Relaxed structures: amorphous SiO2/HfO2 with an oxide layer of 50% Al and 50% Ti

Each slab has the added oxide between SiO2 below and HfO2 above. Learned potentials melted, quenched and relaxed it. DFT then relaxed only its middle, for up to 12 steps.

A slab (Al4Hf24O110Si24Ti4), relaxed in r2SCAN:
166
Lattice="10.5 0 0 0 10.5 0 0 0 29" pbc="T T F"
O 0.493 5.216 5.29
O 2.573 7.153 5.478
O 10.473 7.84 5.732
O 10.097 2.412 5.893
Si 1.056 6.641 5.915
O 5.292 7.533 5.997
O 3.752 9.564 6.03
O 7.954 8.522 6.143
Si 0.107 3.94 6.282
Si 3.743 7.962 6.33
O 7.368 5.939 6.357
O 5.491 1.182 6.496
Si 6.806 7.455 6.613
O 10.063 10.273 6.62
Si 9.496 8.738 6.685
O 2.925 1.389 6.769
Si 4.159 0.345 6.922
O 8.011 1.134 7.03
Si 9.605 1.288 7.001
O 1.523 3.655 6.986
O 6.892 3.44 7.15
O 9.396 4.462 7.219
Si 6.64 1.864 7.427
Si 7.82 4.749 7.383
O 1.114 6.364 7.507
Si 2.595 2.684 7.659
O 3.295 7.754 7.894
O 3.906 3.559 7.978
O 6.683 7.696 8.225
O 9.544 8.254 8.246
O 5.128 5.672 8.446
O 10.08 1.79 8.495
O 4.412 10.347 8.458
Si 2.109 6.927 8.639
O 7.615 5.301 8.901
O 6.284 1.548 8.992
O 2.072 2.208 9.095
Si 4.027 4.717 9.099
Si 6.416 6.373 9.109
O 2.718 5.621 9.413
O 1.345 7.977 9.517
Si 10.493 8.829 9.521
Si 0.681 1.46 9.602
O 0.614 10.333 9.562
Si 5.22 0.536 9.721
O 4.703 4.062 10.394
O 4.357 1.482 10.739
O 6.16 6.615 10.668
O 5.812 9.873 10.72
O 0.196 2.028 11.015
O 9.855 8.541 11.005
Si 4.533 2.894 11.505
O 1.405 6.929 11.739
O 0.104 4.488 11.864
O 8.38 3.235 11.959
Si 9.965 2.994 12.104
Si 5.628 6.449 12.152
O 3.176 3.356 12.322
Si 0.301 8.063 12.26
Si 5.391 9.515 12.268
O 4.144 5.87 12.379
O 3.818 9.665 12.405
O 5.718 3.003 12.562
Si 0.672 5.765 12.613
O 5.745 7.944 12.775
Al 7.168 3.784 13.058
O 6.691 5.612 13.12
O 1.001 9.246 13.072
Si 3.279 4.732 13.165
O 10.061 6.861 13.193
O 6.281 10.381 13.31
O 10.249 2.391 13.576
O 1.813 5.222 13.639
Al 2.623 9.54 13.616
O 4.046 4.509 14.582
O 7.713 8.529 14.563
O 7.842 3.484 14.699
Ti 6.957 6.911 14.676
O 3.118 8.226 14.731
Si 7.095 10.048 14.686
O 2.932 0.367 14.771
Al 9.05 2.13 14.785
O 8.255 0.616 14.929
O 8.145 5.992 15.502
O 5.435 6.643 15.841
O 6.042 9.912 15.924
O 2.141 2.764 16.073
Ti 3.596 7.388 16.129
Ti 3.34 1.263 16.173
Ti 3.353 4.173 16.171
Al 8.513 4.391 16.169
O 4.655 2.664 16.281
O 9.655 2.89 16.327
O 2.502 5.93 16.334
O 7.1 4.367 17.445
O 1.963 0.723 17.51
O 9.616 5.093 17.505
O 2.088 8.074 17.573
O 4.478 0.68 17.714
Hf 0.679 2.482 17.686
O 4.623 8.007 17.719
O 9.976 0.736 17.849
O 7.059 1.08 17.797
O 4.419 4.63 17.799
O 7.156 7.922 17.76
O 10.037 7.975 17.774
Hf 0.834 6.261 17.934
Hf 6.083 9.713 17.907
Hf 5.92 2.704 17.978
O 1.597 4.341 17.982
Hf 6.016 6.256 17.985
Hf 0.711 9.613 18.166
Hf 8.687 4.503 19.248
Hf 8.624 7.931 19.245
Hf 3.324 0.827 19.349
Hf 8.548 1.048 19.256
Hf 3.401 7.963 19.333
O 2.218 2.496 19.381
Hf 3.139 4.353 19.37
O 7.498 6.132 19.432
O 2.259 6.249 19.443
O 7.577 9.735 19.398
O 7.48 2.839 19.478
O 10.037 2.793 19.5
O 4.747 2.682 19.647
O 2.187 9.659 19.602
O 10.105 6.189 19.729
O 4.843 6.321 19.703
O 4.803 9.667 19.734
O 10.055 9.599 19.796
O 8.923 0.949 21.384
O 3.673 0.952 21.388
O 3.673 4.456 21.39
O 8.925 4.451 21.38
O 8.922 7.95 21.381
O 3.672 7.952 21.39
O 0.953 0.949 21.587
O 6.202 0.948 21.574
O 0.954 4.447 21.584
O 6.203 4.449 21.575
O 6.199 7.947 21.582
O 0.953 7.95 21.585
Hf 5.088 2.698 21.865
Hf 10.34 2.698 21.869
Hf 5.086 6.196 21.873
Hf 10.341 6.199 21.866
Hf 5.088 9.699 21.868
Hf 10.339 9.698 21.869
Hf 2.427 0.949 22.975
Hf 7.674 0.946 22.966
Hf 2.425 4.448 22.976
Hf 7.676 4.446 22.965
Hf 2.425 7.949 22.977
Hf 7.677 7.945 22.967
O 3.723 2.702 23.342
O 8.971 2.701 23.34
O 8.972 6.196 23.337
O 3.724 9.701 23.346
O 8.972 9.695 23.34
O 1.28 2.699 23.401
O 6.529 2.696 23.389
O 1.28 6.199 23.396
O 3.723 6.199 23.352
O 6.53 6.194 23.395
O 1.281 9.699 23.4
O 6.531 9.7 23.39

A slab (Al4Hf24O110Si24Ti4), relaxed in r2SCAN:
166
Lattice="10.5 0 0 0 10.5 0 0 0 29" pbc="T T F"
O 1.396 0.926 5.375
O 4.021 1.155 5.416
O 2.792 8.955 5.421
O 6.609 2.054 5.57
O 0.823 3.657 5.68
Si 2.76 0.124 5.835
O 9.337 1.757 5.822
O 4.731 3.863 5.945
O 4.261 6.503 5.872
Si 0.438 2.083 6.065
Si 5.057 2.26 6.103
O 1.676 6.366 6.269
Si 2.963 7.455 6.252
O 9.622 5.495 6.481
Si 7.914 2.068 6.575
Si 0.707 5.04 6.618
Si 5.08 5.308 6.67
O 6.716 5.609 6.682
O 8.079 3.522 7.279
Si 8.201 5.135 7.251
O 2.84 0.066 7.454
O 0.707 1.94 7.647
O 5.08 1.998 7.715
O 3.342 8.028 7.729
O 7.493 1.018 7.766
O 5.368 9.921 8.029
O 1.086 4.467 8.131
O 4.499 5.243 8.199
Si 3.788 9.513 8.222
Si 6.01 0.874 8.444
O 8.447 5.785 8.708
Si 0.792 3.009 8.85
O 9.814 2.935 9.452
Si 4.756 5.665 9.745
O 3.621 9.474 9.874
O 5.832 0.787 10.018
O 1.881 2.893 10.065
O 6.251 5.144 10.099
O 4.806 7.226 10.134
Si 7.746 5.728 10.165
O 7.392 2.664 10.428
O 3.633 4.843 10.582
Si 8.878 3.189 10.704
O 8.686 4.729 11.01
Si 4.206 8.471 11.043
Si 2.338 4.058 11.115
O 7.842 7.057 11.074
Si 6.414 1.645 11.228
O 1.021 5.043 11.216
O 0.355 7.752 11.524
O 9.963 10.337 11.631
O 2.945 7.765 11.823
O 9.533 2.432 11.982
O 7.462 0.759 12.095
O 5.223 2.26 12.057
Si 0.532 6.262 12.181
O 5.088 8.971 12.318
Si 9.03 0.944 12.358
Si 10.249 8.955 12.437
Si 8.287 6.989 12.646
O 2.731 3.522 12.652
O 9.601 6.034 12.911
O 4.464 5.944 13.034
O 8.803 8.472 13.014
Si 3.157 6.957 13.195
Al 4.424 3.142 13.265
O 1.689 6.206 13.327
O 7.058 6.493 13.552
O 0.685 9.302 13.721
O 5.925 4.066 13.949
O 9.235 0.834 13.972
Si 5.745 5.697 14.042
O 1.427 1.524 14.439
Ti 5.229 9.265 14.362
O 6.955 10.005 14.5
O 3.45 7.751 14.561
O 4.084 0.011 14.732
Hf 1.482 3.744 14.661
O 4.308 2.513 14.923
Ti 0.461 0.088 14.975
Si 8.006 0.522 15.117
O 2.884 4.907 15.17
O 10.48 4.884 15.298
O 7.313 1.915 15.462
Al 5.98 3.042 15.514
O 5.399 6.05 15.549
Hf 3.135 1.193 16.048
O 5.476 8.649 16.063
O 9.227 10.409 16.106
Hf 3.568 6.411 16.216
O 9.504 7.75 16.337
O 1.677 10.208 16.308
O 1.721 2.878 16.413
Ti 10.208 6.06 16.618
O 5.932 3.761 17.026
O 1.474 7.123 16.961
O 8.586 5.286 17.607
Ti 9.004 8.952 17.577
O 3.853 10.191 17.744
O 3.658 2.189 17.765
O 3.501 5.085 17.882
O 3.93 7.643 17.879
O 7.495 7.8 17.868
O 7.367 10.248 17.862
O 0.482 4.932 18.043
Hf 5.73 8.838 18.009
Hf 2.159 8.852 17.999
Hf 2.123 3.506 18.331
O 0.223 9.592 18.264
Al 9.336 3.845 18.525
O 0.031 2.491 18.576
Al 6.194 3.487 18.658
O 7.884 2.799 18.817
Hf 7.673 6.363 19.277
O 9.474 7.453 19.263
Hf 3.913 0.961 19.412
Hf 0.489 0.778 19.513
Hf 7.33 0.917 19.481
O 5.594 2.097 19.548
Hf 3.992 6.248 19.457
O 5.77 7.314 19.502
Hf 0.578 6.282 19.603
O 2.179 7.447 19.617
O 2.21 2.076 19.784
O 5.862 4.843 19.761
O 2.233 10.072 19.83
O 5.651 10.097 19.866
O 9.138 0.072 19.993
O 2.208 4.86 20.011
O 9.255 4.894 20.005
O 0.462 0.805 21.598
O 3.972 0.805 21.6
O 7.462 0.806 21.601
O 0.466 6.057 21.598
O 3.97 6.054 21.599
O 7.464 6.056 21.599
O 0.466 3.526 21.787
O 3.968 3.524 21.789
O 7.471 3.526 21.791
O 0.462 8.777 21.802
O 3.966 8.776 21.799
O 7.46 8.775 21.8
Hf 2.218 4.639 22.076
Hf 5.719 4.642 22.076
Hf 9.218 4.64 22.078
Hf 2.214 9.887 22.083
Hf 5.714 9.892 22.088
Hf 9.211 9.889 22.085
Hf 0.464 2.053 23.181
Hf 3.966 2.053 23.183
Hf 7.466 2.054 23.185
Hf 0.463 7.299 23.188
Hf 3.964 7.3 23.188
Hf 7.461 7.3 23.189
O 2.214 0.754 23.555
O 5.715 0.757 23.564
O 9.211 0.754 23.557
O 2.215 3.196 23.601
O 5.717 3.2 23.602
O 9.219 3.198 23.607
O 2.214 6 23.554
O 5.715 6.002 23.558
O 9.215 6.002 23.556
O 2.214 8.443 23.61
O 5.711 8.447 23.617
O 9.21 8.444 23.612

A slab (Al4Hf24O110Si24Ti4), relaxed in r2SCAN:
166
Lattice="10.5 0 0 0 10.5 0 0 0 29" pbc="T T F"
O 1.267 0.123 5.36
O 2.345 2.781 5.532
O 0.49 7.967 5.464
O 6.557 0.323 5.554
O 9.202 10.196 5.601
O 3.813 0.568 5.672
O 9.549 5.747 5.852
Si 0.176 9.542 5.932
Si 2.338 1.19 5.989
O 1.743 5.409 6.017
O 5.148 8.707 5.961
O 7.135 4.186 6.178
O 4.388 4.452 6.245
Si 0.481 6.482 6.25
Si 5.132 10.328 6.217
O 7.004 6.656 6.273
Si 2.765 4.144 6.387
Si 7.849 10.387 6.485
Si 8.097 5.47 6.553
Si 6.256 7.944 6.892
Si 5.749 4.013 7.068
O 7.51 8.94 7.156
O 0.181 9.492 7.546
O 1.971 1.234 7.573
O 5.652 2.505 7.622
O 7.8 0.941 7.747
O 5.297 0.058 7.843
O 0.517 6.892 7.824
O 2.685 3.723 7.957
O 8.501 5.274 8.129
O 5.387 7.601 8.223
Si 6.307 1.23 8.394
O 5.978 4.854 8.459
Si 0.326 8.301 8.614
Si 2.272 2.344 8.702
Si 7.331 5.232 9.332
O 1.811 8.461 9.298
O 3.559 1.703 9.501
O 1.038 2.499 9.725
Si 5.269 7.165 9.755
O 9.698 8.498 9.8
O 6.385 1.558 9.918
O 6.805 6.633 10.059
O 4.431 8.494 10.318
O 4.272 6.002 10.366
O 7.849 4.253 10.523
Si 2.81 8.605 10.543
O 7.632 10.116 10.659
O 10.083 0.412 10.805
Si 3.657 0.932 10.913
Si 9.128 9.574 10.918
O 2.571 10.187 11.006
Ti 0.819 1.567 11.235
Si 6.658 0.799 11.402
O 5.01 0.528 11.593
O 2.436 7.429 11.609
O 2.382 4.716 11.71
Si 3.316 6.051 11.694
O 2.729 1.954 11.799
O 7.128 2.214 12.126
Si 7.562 3.788 12.093
O 0.672 2.837 12.548
O 9.313 9.191 12.488
Si 2.244 3.362 12.573
O 6.4 4.86 12.563
O 6.213 7.639 12.829
O 6.861 10.332 12.957
O 4.176 6.06 13.061
O 8.725 3.922 13.19
Si 5.776 6.135 13.332
Si 6.026 9.077 13.607
O 3.154 3.304 13.823
O 4.516 9.333 14.005
Ti 8.687 10.065 14.029
O 9.165 1.266 14.29
Al 9.379 3.04 14.562
O 6.156 6.034 14.92
O 6.971 8.991 14.949
O 1.869 9.063 14.97
Al 3.795 2.667 15.281
O 0.358 3.628 15.347
O 9.586 9.169 15.268
Al 3.419 9.772 15.25
O 5.455 3.246 15.417
O 1.2 6.145 15.555
O 3.463 0.982 15.721
O 8.274 3.576 15.944
Ti 6.633 4.45 15.855
Hf 0.603 8.048 15.919
Si 1.366 4.617 16.084
O 2.865 3.874 16.214
Al 6.844 8.032 16.417
O 8.196 6.947 16.644
O 3.781 9.229 16.953
O 5.566 7.548 17.559
O 1.657 8.103 17.648
O 6.651 4.655 17.68
O 7.261 9.261 17.682
O 9.783 1.749 17.824
O 1.351 4.791 17.753
Hf 3.424 0.439 17.945
O 4.543 2.114 17.9
O 9.776 8.735 17.915
O 7.293 1.707 17.996
O 2.004 1.906 17.97
Hf 8.526 3.406 18.11
O 4.049 5.478 18.094
O 9.333 5.331 18.227
Hf 3.559 7.373 18.185
Hf 8.672 0.092 18.291
Hf 3.214 3.641 18.305
Ti 8.759 7.081 18.347
O 4.94 10.498 19.273
Hf 0.658 1.78 19.414
Hf 5.942 1.934 19.422
Hf 5.768 5.41 19.392
Hf 0.776 8.716 19.419
Hf 6.111 8.827 19.351
Hf 0.483 5.218 19.518
O 2.218 10.376 19.623
O 10.146 0.011 19.699
O 9.994 3.439 19.673
O 7.396 7.034 19.681
O 7.344 3.559 19.849
O 4.779 3.679 19.76
O 2.198 7.065 19.828
O 10.12 7.071 19.79
O 4.787 7.3 19.833
O 2.03 3.612 19.934
O 7.455 10.471 19.921
O 1.029 1.797 21.519
O 6.275 1.802 21.524
O 1.02 5.301 21.523
O 6.272 5.296 21.509
O 1.022 8.791 21.525
O 6.275 8.792 21.518
O 3.553 1.795 21.718
O 8.802 1.799 21.713
O 3.546 5.296 21.711
O 8.8 5.299 21.722
O 3.55 8.794 21.712
O 8.801 8.8 21.726
Hf 2.438 0.045 22.004
Hf 7.689 0.049 22.008
Hf 2.436 3.546 22.002
Hf 7.685 3.549 22.003
Hf 2.432 7.046 22.006
Hf 7.687 7.048 22.003
Hf 5.021 1.796 23.107
Hf 10.272 1.798 23.102
Hf 5.023 5.295 23.094
Hf 10.271 5.298 23.11
Hf 5.021 8.793 23.1
Hf 10.273 8.797 23.112
O 1.066 0.048 23.475
O 3.875 0.044 23.531
O 6.314 0.045 23.476
O 9.126 0.054 23.536
O 1.065 3.549 23.475
O 3.874 3.547 23.528
O 9.124 3.546 23.532
O 6.315 3.553 23.475
O 1.065 7.048 23.485
O 3.874 7.046 23.527
O 6.314 7.042 23.471
O 9.123 7.049 23.537

A slab (Al4Hf24O110Si24Ti4), relaxed in r2SCAN:
166
Lattice="10.5 0 0 0 10.5 0 0 0 29" pbc="T T F"
O 7.506 3.908 5.369
O 10.264 2.8 5.646
O 5.923 6.235 5.559
Si 6.281 4.722 6.13
Si 8.931 3.667 6.155
O 4.933 3.802 6.202
O 3.517 6.931 6.188
O 5.306 8.948 6.2
O 1.143 0.468 6.276
O 2.437 2.69 6.283
Si 5.055 7.336 6.424
O 4.754 1.205 6.494
O 9.44 5.187 6.465
Si 0.943 2.064 6.562
O 1.452 8.335 6.683
Si 3.985 2.627 6.831
O 1.377 5.684 7.007
Si 2.263 7.018 7.191
Si 4.836 10.209 7.159
Si 1.723 9.815 7.261
O 8.547 2.899 7.538
O 6.855 5.044 7.619
O 3.308 9.922 7.586
Si 10.419 5.594 7.686
O 5.298 7.05 8.011
O 0.447 2.175 8.131
O 3.798 2.827 8.435
O 10.167 6.987 8.463
O 5.816 10.239 8.465
Si 6.586 6.3 8.604
Si 9.658 3 8.716
O 7.691 7.498 8.669
O 1.031 9.946 8.683
O 2.628 7.058 8.771
O 10.247 4.505 8.868
Si 9.072 7.473 9.536
Si 5.697 0.295 9.956
Si 3.754 2.638 10.049
O 4.363 1.145 10.15
O 6.193 5.789 10.088
O 9.638 8.871 10.12
O 9.34 2.49 10.215
Si 0.68 9.441 10.162
Si 2.326 6.91 10.352
O 6.798 1.293 10.615
O 4.485 3.93 10.71
O 9.042 6.329 10.671
O 1.751 8.364 10.722
O 5.785 9.411 10.787
O 1.192 5.894 10.925
O 2.399 2.423 10.951
O 3.744 6.487 10.998
Si 4.983 5.431 11.115
O 0.794 0.117 11.222
Si 10.238 5.843 11.67
Si 9.478 2.795 11.818
O 9.96 4.302 12.056
Ti 1.953 1.164 12.2
Si 6.732 1.617 12.227
Si 6.463 9.18 12.213
O 3.322 10.369 12.196
O 7.611 8.119 12.304
O 8.034 2.519 12.509
O 5.501 5.561 12.648
O 10.463 1.804 12.681
O 5.424 2.312 12.823
O 6.838 0.103 12.912
O 10.096 6.797 12.977
O 5.138 8.418 12.997
Si 3.623 9.185 13.206
O 2.417 8.169 13.45
Al 8.714 7.704 13.639
Al 5.688 6.79 13.842
Al 10.016 0.473 13.855
O 2.659 1.857 13.924
O 9.607 9.244 13.905
O 1.183 10.436 14.152
Hf 4.317 2.986 14.349
O 3.487 4.697 14.586
O 7.274 7.065 14.598
Ti 0.882 8.319 14.553
O 4.046 9.877 14.665
O 9.294 1.473 15.058
O 1.409 6.505 15.081
O 9.841 4.22 15.206
O 4.635 7.184 15.273
O 5.955 3.462 15.454
O 9.579 7.335 15.532
Hf 2.5 0.443 15.595
Si 9.543 2.781 15.92
Al 4.939 8.842 15.858
Ti 0.023 5.696 16.064
Hf 3.139 5.918 16.093
O 1.677 8.908 16.087
O 3.759 1.998 16.164
O 6.532 8.957 16.547
Si 6.725 3.969 16.726
Hf 7.81 7.346 16.67
O 8.113 3.045 16.795
O 0.247 2.586 16.969
O 6.723 5.587 16.973
O 4.059 9.614 17.147
O 1.438 5.331 17.266
O 4.203 4.654 17.356
O 1.707 0.442 17.496
O 9.229 5.74 17.501
Hf 4.183 2.698 17.946
O 3.263 7.177 17.872
O 8.998 0.547 17.966
O 5.63 1.104 18.226
O 6.214 3.467 18.239
O 8.832 8.306 18.155
Hf 2.286 9.075 18.259
Hf 0.713 1.737 18.689
Hf 7.576 1.691 18.684
O 6.013 7.63 18.694
Hf 5.46 9.573 18.711
O 2.48 2.595 18.871
Hf 5.506 5.776 18.943
O 1.071 7.801 19.11
O 9.191 2.851 19.173
Hf 9.098 4.826 19.232
Hf 2.006 6.088 19.187
Ti 9.13 9.655 19.186
O 3.717 9.687 19.641
O 7.329 10.281 19.678
O 0.329 10.364 19.666
O 0.447 4.943 19.795
O 3.787 5.212 19.796
O 7.24 5.193 19.785
O 2.042 1.152 21.42
O 5.543 1.156 21.42
O 9.043 1.151 21.421
O 2.041 6.399 21.404
O 5.539 6.403 21.403
O 9.045 6.4 21.407
O 2.042 3.87 21.604
O 5.544 3.875 21.607
O 9.046 3.87 21.602
O 2.041 9.125 21.611
O 5.543 9.128 21.614
O 9.041 9.124 21.611
Hf 0.294 4.987 21.886
Hf 3.792 4.986 21.885
Hf 7.296 4.986 21.883
Hf 0.292 10.239 21.902
Hf 3.792 10.239 21.902
Hf 7.293 10.24 21.904
Hf 2.043 2.402 23.002
Hf 5.544 2.404 23.001
Hf 9.045 2.404 23.001
Hf 2.041 7.645 22.993
Hf 5.542 7.646 22.993
Hf 9.042 7.648 22.994
O 0.296 1.105 23.378
O 3.793 1.104 23.377
O 7.293 1.107 23.379
O 0.292 3.549 23.42
O 3.792 3.547 23.418
O 7.296 3.549 23.416
O 3.791 6.349 23.361
O 0.295 6.35 23.362
O 7.29 6.352 23.357
O 0.29 8.792 23.424
O 3.79 8.79 23.422
O 7.293 8.792 23.426

A slab (Al4Hf24O110Si24Ti4), relaxed in r2SCAN:
166
Lattice="10.5 0 0 0 10.5 0 0 0 29" pbc="T T F"
O 0.204 5.249 5.403
O 2.096 7.242 5.537
O 9.776 2.42 5.658
O 7.37 8.236 5.742
O 7.091 1.838 5.804
O 10 7.893 5.759
O 4.869 7.239 5.872
O 8.949 10.359 5.867
Si 0.604 6.722 6.024
Si 10.411 3.842 6.24
Si 8.625 1.405 6.29
Si 8.78 8.806 6.34
O 4.255 3.054 6.408
Si 3.409 7.758 6.381
O 3.461 9.398 6.406
Si 6.324 7.329 6.594
Si 5.748 2.313 6.691
O 1.421 3.504 6.823
O 7.015 5.874 6.783
O 5.224 0.851 7.212
O 9.135 4.276 7.153
Si 2.862 2.906 7.33
Si 3.783 0.12 7.437
O 2.651 1.291 7.399
O 6.499 3.457 7.563
Si 7.624 4.631 7.607
O 0.657 6.54 7.641
O 8.755 1.414 7.933
O 3.221 7.095 7.859
O 8.639 8.682 7.989
O 6.136 8.044 8.058
Si 1.826 6.92 8.683
O 3.176 3.6 8.788
Si 7.291 8.768 8.948
O 3.758 9.966 8.898
O 7.843 4.937 9.171
O 7.026 10.352 9.196
Si 8.066 1.121 9.358
O 1.481 8.293 9.465
O 1.821 5.625 9.72
O 7.179 2.343 9.847
O 0.888 2.943 10.02
Si 2.135 4.038 9.969
Si 7.185 3.907 10.286
O 9.308 1.083 10.397
O 7.345 8.113 10.431
Si 4.157 10.412 10.444
O 1.152 0.258 10.526
O 5.568 4.055 10.493
O 4.157 1.525 10.653
Si 0.282 1.618 10.806
Si 1.417 9.184 10.819
O 5.485 9.847 11.132
Si 4.487 3.072 11.244
O 3.042 3.829 11.291
O 3.044 9.381 11.329
O 8.217 4.067 11.5
Si 6.293 8.494 11.635
O 5.116 7.417 11.827
O 0.606 8.386 11.928
O 0.305 2.015 12.368
Al 3.758 8.185 12.579
O 5.093 2.978 12.721
O 9.71 5.794 12.896
Si 8.546 4.646 12.981
O 7.081 8.851 13.002
O 2.481 7.168 13.264
Ti 0.4 7.159 13.41
O 7.129 5.165 13.509
O 9.008 3.273 13.825
O 6.122 0.662 13.888
Si 10.366 2.39 13.875
O 4.336 8.972 13.978
Ti 4.993 2.015 14.244
O 3.936 5.233 14.296
Si 6.972 9.859 14.293
O 3.277 1.606 14.384
Si 2.782 6.272 14.641
O 0.048 8.368 14.595
Ti 5.747 4.935 14.672
O 8.452 10.288 14.742
O 0.299 1.062 14.791
O 0.866 3.363 14.751
O 1.231 5.865 14.846
Al 1.881 1.897 15.365
O 5.748 3.245 15.394
O 9.232 5.727 15.719
O 6.297 9.277 15.682
Ti 4.229 8.864 15.761
Al 0.126 4.659 15.898
O 6.226 6.105 15.864
Hf 9.982 9.818 15.885
O 3.248 7.127 15.987
O 2.731 9.815 16.014
O 2.294 2.403 16.89
O 8.865 8.445 16.93
Hf 7.909 6.259 17.018
O 9.561 3.573 17.143
O 8.739 0.683 17.391
O 1.134 4.875 17.398
O 0.642 0.14 17.462
O 6.285 1.076 17.569
O 0.979 7.931 17.633
O 4.628 9.252 17.628
Hf 7.207 9.626 17.622
Hf 7.86 2.546 17.827
O 7.02 4.43 17.799
O 6.708 7.712 17.925
Hf 2.321 6.402 17.983
Hf 2.381 9.586 18.02
O 4.211 5.811 18.386
Al 2.569 2.333 18.526
O 9.187 6.088 18.736
O 3.169 0.688 18.914
O 4.113 2.969 18.984
Hf 10.356 4.288 18.973
Hf 10.057 0.619 19.136
O 3.114 7.977 19.055
Hf 5.137 1.048 19.192
Hf 5.491 4.456 19.152
Hf 5.132 7.766 19.176
Hf 10.126 7.871 19.157
O 8.89 9.492 19.317
O 9.127 2.522 19.362
O 6.506 2.588 19.638
O 1.201 2.713 19.555
O 1.12 6.088 19.646
O 6.151 9.703 19.608
O 0.989 9.612 19.705
O 6.303 6.166 19.81
O 5.151 0.881 21.314
O 10.403 0.882 21.313
O 5.151 4.382 21.316
O 10.402 4.381 21.311
O 5.152 7.88 21.312
O 10.401 7.887 21.312
O 2.431 0.886 21.508
O 7.681 0.879 21.513
O 2.43 4.385 21.509
O 7.678 4.378 21.509
O 2.429 7.887 21.505
O 7.679 7.883 21.511
Hf 1.316 2.635 21.796
Hf 6.565 2.628 21.799
Hf 1.316 6.136 21.793
Hf 6.566 6.13 21.798
Hf 1.313 9.636 21.794
Hf 6.565 9.631 21.799
Hf 3.899 0.882 22.899
Hf 9.153 0.88 22.901
Hf 3.902 4.383 22.901
Hf 9.153 4.38 22.896
Hf 3.899 7.884 22.896
Hf 9.152 7.883 22.899
O 2.754 2.635 23.325
O 5.196 2.631 23.273
O 8.006 2.631 23.326
O 10.447 2.634 23.269
O 2.756 6.136 23.32
O 5.198 6.135 23.272
O 8.008 6.13 23.321
O 10.448 6.135 23.266
O 2.749 9.635 23.324
O 5.19 9.631 23.267
O 8.001 9.632 23.332
O 10.444 9.636 23.268
